Relaxed point defects in BaLu2O4 (Cmcm)

Each is one defect in a periodic cell, named by the atoms that it adds and removes. Nearby atoms may have rearranged, and its site needn't be the most stable one. Unless it was free, the lattice is the bulk crystal's, which may come from another functional.

Ag in place of one Ba atom (AgBa9Lu20O40, charge -1), loosely relaxed in r2SCAN:
70
Lattice="-8.399 -5.5371 0 8.399 -5.5371 0 0 0 11.287" pbc="T T T"
Lu -3.365 -7.005 0.789
Lu 3.366 -7.005 0.79
Lu -1.676 -1.49 0.761
Lu 1.677 -1.491 0.76
Lu 0 -7.113 0.876
O -1.702 -8.419 1.134
O 1.702 -8.419 1.135
O -3.361 -2.869 1.129
O 0 -2.882 1.123
O 3.362 -2.869 1.129
Ag 0.002 -10.297 2.387
O -6.735 -6.319 2.809
O -3.385 -6.263 2.816
O 3.387 -6.262 2.816
O 6.737 -6.316 2.809
O 0.001 -6.201 2.811
Ba -5.192 -4.263 2.838
Ba -1.723 -4.254 2.823
Ba 1.724 -4.253 2.823
Ba 5.193 -4.261 2.839
O -1.725 -8.388 4.519
O 1.727 -8.388 4.519
O -3.352 -2.851 4.507
O 0 -2.875 4.504
O 3.353 -2.851 4.507
Lu 0.001 -7.126 4.746
Lu -3.374 -6.991 4.855
Lu 3.375 -6.99 4.855
Lu -1.655 -1.46 4.866
Lu 1.656 -1.461 4.866
O -5.065 -5.518 5.647
O -1.707 -5.511 5.638
O 1.707 -5.511 5.637
O 5.066 -5.518 5.647
O 0 -0.042 5.769
Lu -1.676 -9.578 6.417
Lu 1.676 -9.578 6.416
Lu 0 -4.083 6.405
Lu -3.355 -4.032 6.423
Lu 3.356 -4.033 6.423
O -3.37 -8.168 6.795
O 0.001 -8.18 6.762
O 3.37 -8.168 6.795
O -1.675 -2.654 6.783
O 1.676 -2.654 6.783
Ba -5.047 -6.778 8.458
Ba -1.675 -6.793 8.452
Ba 1.675 -6.793 8.453
Ba 5.046 -6.778 8.458
O -6.706 -4.758 8.46
O -3.36 -4.782 8.46
O 0 -4.786 8.458
O 3.359 -4.782 8.46
O 6.705 -4.758 8.459
Ba 0 -1.247 8.452
O -3.363 -8.18 10.136
O 3.363 -8.18 10.137
O -1.68 -2.668 10.134
O 1.681 -2.668 10.134
O 0 -8.19 10.157
Lu -1.681 -9.583 10.491
Lu 1.681 -9.583 10.492
Lu 0 -4.085 10.508
Lu -3.361 -4.049 10.498
Lu 3.361 -4.05 10.498
O 0.001 -0.042 11.16
O -5.057 -5.542 11.263
O -1.702 -5.534 11.278
O 1.702 -5.534 11.278
O 5.057 -5.541 11.263

Ag in place of one Ba atom (AgBa9Lu20O40, charge +1), loosely relaxed in r2SCAN:
70
Lattice="-8.399 -5.5371 0 8.399 -5.5371 0 0 0 11.287" pbc="T T T"
O -1.704 -5.616 0.029
O 1.705 -5.615 0.027
Lu -1.639 -1.515 0.725
Lu 1.639 -1.516 0.724
Lu -3.458 -6.957 0.782
Lu 3.457 -6.958 0.784
Lu 0 -7.118 0.866
O 0 -2.898 1.14
O -3.314 -2.85 1.16
O 3.314 -2.849 1.159
O -1.421 -8.768 1.287
O 1.426 -8.766 1.285
Ag 0.001 -10.122 2.167
O -6.994 -6.007 2.731
O 6.999 -6.007 2.731
O -3.406 -6.307 2.808
O 3.408 -6.305 2.807
O 0.001 -6.245 2.797
Ba -1.709 -4.311 2.835
Ba 1.711 -4.312 2.835
Ba -5.12 -4.202 2.887
Ba 5.123 -4.202 2.884
O -1.741 -8.372 4.535
O 1.741 -8.373 4.533
O -3.31 -2.796 4.486
O 0.001 -2.835 4.46
O 3.311 -2.796 4.486
Lu 0.001 -7.138 4.756
Lu -3.379 -6.971 4.882
Lu 3.378 -6.972 4.879
Lu -1.634 -1.427 4.868
Lu 1.634 -1.426 4.869
O -5.058 -5.482 5.616
O -1.705 -5.485 5.623
O 1.706 -5.485 5.624
O 5.058 -5.484 5.616
O 0 -0.028 5.768
Lu -1.675 -9.565 6.412
Lu 1.675 -9.564 6.413
Lu 0 -4.073 6.379
Lu -3.349 -4.005 6.42
Lu 3.349 -4.005 6.419
O -1.668 -2.604 6.744
O 1.669 -2.604 6.744
O 0 -8.167 6.779
O -3.381 -8.148 6.804
O 3.381 -8.148 6.802
O -6.691 -4.787 8.445
O 0 -4.772 8.441
O 6.69 -4.787 8.446
Ba 0.002 -1.272 8.431
Ba -5.037 -6.783 8.466
Ba -1.679 -6.783 8.469
Ba 1.678 -6.783 8.469
Ba 5.036 -6.783 8.465
O -3.362 -4.751 8.467
O 3.361 -4.75 8.467
O -1.675 -2.701 10.15
O 1.676 -2.702 10.15
O 0.001 -8.213 10.159
O -3.306 -8.229 10.253
O 3.307 -8.228 10.252
Lu -1.653 -9.635 10.448
Lu 1.654 -9.636 10.447
Lu -3.364 -4.056 10.504
Lu 0 -4.113 10.5
Lu 3.364 -4.057 10.505
O 0 -0.129 11.058
O -5.013 -5.592 11.272
O 5.014 -5.595 11.27

Ag in place of one Ba atom (AgBa9Lu20O40, charge +3), loosely relaxed in r2SCAN:
70
Lattice="-8.399 -5.5371 0 8.399 -5.5371 0 0 0 11.287" pbc="T T T"
O -1.731 -5.594 0.042
O 1.624 -5.629 0.048
O 5.004 -5.562 0.037
Lu -3.564 -6.866 0.726
Lu 1.575 -1.513 0.697
Lu 3.375 -7.022 0.805
Lu -1.689 -1.511 0.755
Lu 0.064 -7 0.919
O -3.363 -2.856 1.146
O -0.04 -2.888 1.13
O 3.281 -2.822 1.126
O 1.524 -8.626 1.291
Ag 0.125 -10.163 2.524
O -1.161 -8.572 2.553
O -6.912 -6.108 2.737
O -3.388 -6.325 2.759
O 3.375 -6.32 2.815
O 0.053 -6.124 2.831
O 7.005 -6.021 2.799
Ba -1.718 -4.299 2.818
Ba 4.973 -4.306 2.799
Ba 1.691 -4.219 2.825
Ba -5.085 -4.201 2.878
O -1.522 -8.376 3.992
O 1.766 -8.387 4.522
O 0.019 -2.852 4.479
O -3.293 -2.817 4.485
O 3.344 -2.806 4.47
Lu 0.161 -7.001 4.773
Lu -3.413 -6.915 4.815
Lu 3.425 -6.996 4.875
Lu -1.619 -1.466 4.865
Lu 1.649 -1.454 4.877
O -5.007 -5.522 5.595
O -1.683 -5.531 5.594
O 1.718 -5.516 5.635
O 5.084 -5.49 5.567
O 0.031 -0.041 5.743
Lu -1.624 -9.658 6.402
Lu 1.691 -9.565 6.409
Lu 0.013 -4.068 6.403
Lu -3.318 -4.03 6.416
Lu 3.388 -4.02 6.402
O -3.24 -8.198 6.615
O -0.047 -8.187 6.673
O 1.703 -2.629 6.748
O 3.393 -8.178 6.794
O -1.654 -2.627 6.756
Ba -5.04 -6.763 8.435
Ba 5.007 -6.83 8.439
O 6.693 -4.808 8.377
Ba 0.011 -1.309 8.431
Ba -1.685 -6.802 8.454
Ba 1.662 -6.777 8.465
O -6.738 -4.761 8.467
O -3.358 -4.777 8.455
O -0.017 -4.795 8.45
O 3.389 -4.749 8.46
O -1.711 -2.66 10.148
O 1.648 -2.702 10.13
O 3.273 -8.206 10.208
Lu -1.71 -9.739 10.337
O -3.289 -8.256 10.314
O -0.16 -8.251 10.349
Lu 1.606 -9.611 10.5
Lu -0.057 -4.095 10.494
Lu 3.333 -4.054 10.51
Lu -3.397 -4.02 10.471
O -0.074 -0.083 11.128
O -5.092 -5.548 11.235

Ag in place of one Ba atom (AgBa9Lu20O40, charge -3), loosely relaxed in r2SCAN:
70
Lattice="-8.399 -5.5371 0 8.399 -5.5371 0 0 0 11.287" pbc="T T T"
Lu -3.422 -6.95 0.767
Lu 3.424 -6.947 0.766
Lu -1.641 -1.475 0.76
Lu 1.641 -1.478 0.759
O -1.892 -8.372 1.037
O 1.893 -8.372 1.038
Lu -0.001 -7.415 1.11
O -3.355 -2.86 1.095
O -0.003 -2.912 1.111
O 3.35 -2.859 1.096
Ag -0.002 -10.024 2.818
O -6.67 -6.517 2.821
O 6.66 -6.519 2.821
O -3.406 -6.239 2.822
O 3.401 -6.241 2.821
O 0 -6.147 2.82
Ba -5.275 -4.28 2.818
Ba 5.273 -4.276 2.811
Ba -1.755 -4.224 2.815
Ba 1.751 -4.224 2.812
Lu -0.002 -7.415 4.53
O -3.356 -2.863 4.543
O -0.002 -2.918 4.525
O 3.349 -2.863 4.542
O -1.895 -8.371 4.603
O 1.891 -8.372 4.602
Lu -3.429 -6.948 4.876
Lu 3.423 -6.949 4.877
Lu -1.642 -1.48 4.881
Lu 1.636 -1.478 4.883
O -5.115 -5.523 5.687
O -1.79 -5.484 5.669
O 1.783 -5.482 5.663
O 5.113 -5.523 5.681
O -0.003 -0.072 5.82
Lu -1.701 -9.576 6.436
Lu 1.694 -9.576 6.435
Lu -0.005 -4.162 6.375
Lu -3.347 -4.024 6.444
Lu 3.345 -4.025 6.443
O -0.002 -8.195 6.698
O -1.662 -2.684 6.807
O 1.657 -2.686 6.807
O -3.399 -8.147 6.851
O 3.393 -8.147 6.852
Ba -5.069 -6.769 8.46
Ba -1.673 -6.808 8.464
Ba 1.667 -6.809 8.463
Ba 5.066 -6.764 8.456
O -3.365 -4.816 8.463
O -0.003 -4.805 8.464
O 3.359 -4.815 8.463
O -6.711 -4.738 8.465
O 6.706 -4.736 8.465
Ba -0.006 -1.283 8.455
O -3.401 -8.144 10.075
O 3.397 -8.147 10.075
O -1.66 -2.679 10.118
O 1.655 -2.682 10.118
O 0.001 -8.198 10.229
Lu -1.701 -9.573 10.493
Lu 1.699 -9.577 10.494
Lu -3.343 -4.023 10.482
Lu 3.343 -4.023 10.483
Lu -0.004 -4.164 10.552
O -0.004 -0.074 11.099
O -5.113 -5.526 11.239
O 5.108 -5.524 11.235
O -1.789 -5.484 11.258
O 1.784 -5.484 11.255

Ag in place of one Ba atom (AgBa9Lu20O40, atomic moments summing to 0.9 μB), relaxed in r2SCAN:
70
Lattice="-8.399 -5.5371 0 8.399 -5.5371 0 0 0 11.287" pbc="T T T"
O -1.696 -5.569 0.011
O 1.697 -5.568 0.009
Lu -1.67 -1.507 0.735
Lu 1.671 -1.508 0.735
Lu -3.367 -7.019 0.794
Lu 3.368 -7.018 0.796
Lu 0.001 -7.109 0.864
O -3.341 -2.863 1.149
O -0.001 -2.889 1.131
O 3.341 -2.863 1.149
O -1.64 -8.511 1.186
O 1.641 -8.511 1.186
Ag 0.001 -10.154 2.252
O -3.406 -6.285 2.814
O 3.408 -6.284 2.815
O -6.898 -6.155 2.779
O 0.001 -6.226 2.807
O 6.9 -6.153 2.78
Ba -1.713 -4.291 2.833
Ba 1.714 -4.29 2.831
Ba -5.143 -4.236 2.871
Ba 5.144 -4.234 2.867
O -1.732 -8.387 4.523
O 1.732 -8.387 4.523
O 0.001 -2.859 4.484
O -3.324 -2.82 4.492
O 3.325 -2.821 4.493
Lu 0 -7.134 4.754
Lu -3.373 -6.984 4.869
Lu 3.374 -6.985 4.87
Lu -1.642 -1.449 4.874
Lu 1.643 -1.448 4.873
O -5.06 -5.503 5.629
O -1.705 -5.503 5.632
O 1.705 -5.503 5.63
O 5.061 -5.503 5.627
O 0 -0.04 5.773
Lu -1.676 -9.576 6.416
Lu 1.676 -9.575 6.416
Lu 0 -4.079 6.397
Lu -3.352 -4.02 6.422
Lu 3.352 -4.022 6.423
O -3.377 -8.164 6.795
O 0 -8.179 6.771
O 3.377 -8.164 6.795
O -1.67 -2.63 6.767
O 1.671 -2.63 6.766
Ba 0 -1.256 8.443
Ba -5.037 -6.786 8.47
Ba -1.679 -6.793 8.461
Ba 1.679 -6.793 8.459
Ba 5.037 -6.785 8.466
O -6.697 -4.774 8.453
O -3.355 -4.771 8.461
O 0 -4.783 8.451
O 3.355 -4.771 8.462
O 6.697 -4.774 8.454
O -1.679 -2.683 10.144
O 1.679 -2.683 10.143
O -3.348 -8.206 10.173
O 0.001 -8.208 10.16
O 3.35 -8.207 10.174
Lu -1.675 -9.607 10.471
Lu 1.676 -9.608 10.47
Lu -3.364 -4.067 10.502
Lu 0 -4.097 10.503
Lu 3.364 -4.066 10.503
O 0 -0.071 11.13
O -5.035 -5.57 11.272
O 5.035 -5.57 11.269

Ag in place of one Ba atom (AgBa9Lu20O40, charge +2, atomic moments summing to 0.9 μB), loosely relaxed in r2SCAN:
70
Lattice="-8.399 -5.5371 0 8.399 -5.5371 0 0 0 11.287" pbc="T T T"
O -5.066 -5.552 0.056
O 5.073 -5.551 0.06
Lu -1.612 -1.52 0.701
Lu 1.62 -1.521 0.702
Lu -3.387 -7.018 0.8
Lu 0.003 -6.985 0.757
Lu 3.395 -7.019 0.801
O 0.003 -2.933 1.108
O -1.633 -8.443 1.201
O 1.638 -8.443 1.201
O -3.319 -2.848 1.178
O 3.327 -2.848 1.177
Ag 0.003 -8.997 2.824
O -3.449 -6.284 2.818
O 0.005 -6.286 2.82
O 3.458 -6.284 2.819
Ba -5.207 -4.353 2.817
Ba 5.214 -4.352 2.818
Ba -1.707 -4.314 2.819
Ba 1.716 -4.313 2.819
O -0.763 -0.678 2.821
O 0.775 -0.683 2.818
O -1.63 -8.446 4.436
O 1.636 -8.447 4.436
O 0.004 -2.933 4.53
O -3.319 -2.85 4.461
O 3.326 -2.849 4.46
Lu -3.388 -7.019 4.836
Lu 3.396 -7.02 4.836
Lu 0.004 -6.983 4.883
Lu -1.612 -1.521 4.938
Lu 1.62 -1.521 4.938
O -5.062 -5.552 5.576
O 1.698 -5.55 5.644
O 5.07 -5.554 5.58
O -1.691 -5.549 5.643
O 0.004 -0.091 5.824
Lu -1.653 -9.614 6.428
Lu 1.661 -9.614 6.429
Lu -3.367 -4.066 6.418
Lu 3.374 -4.064 6.417
Lu 0.004 -4.087 6.452
O -3.338 -8.21 6.724
O 3.346 -8.209 6.726
O 0.005 -8.201 6.764
O -1.681 -2.659 6.772
O 1.688 -2.658 6.772
Ba -5.025 -6.808 8.459
Ba -1.686 -6.811 8.46
Ba 1.693 -6.811 8.464
Ba 5.031 -6.807 8.46
O -6.679 -4.774 8.463
O -3.366 -4.767 8.464
O 0.003 -4.826 8.463
O 3.372 -4.766 8.463
O 6.685 -4.774 8.463
Ba 0.004 -1.232 8.46
O -3.34 -8.208 10.198
O 0.002 -8.2 10.162
O 3.347 -8.208 10.199
O -1.68 -2.657 10.154
O 1.689 -2.657 10.153
Lu -1.655 -9.613 10.496
Lu 1.66 -9.613 10.498
Lu -3.366 -4.061 10.509
Lu 0.004 -4.089 10.474
Lu 3.373 -4.064 10.51
O 0.004 -0.091 11.099
O -1.692 -5.548 11.28
O 1.699 -5.549 11.282
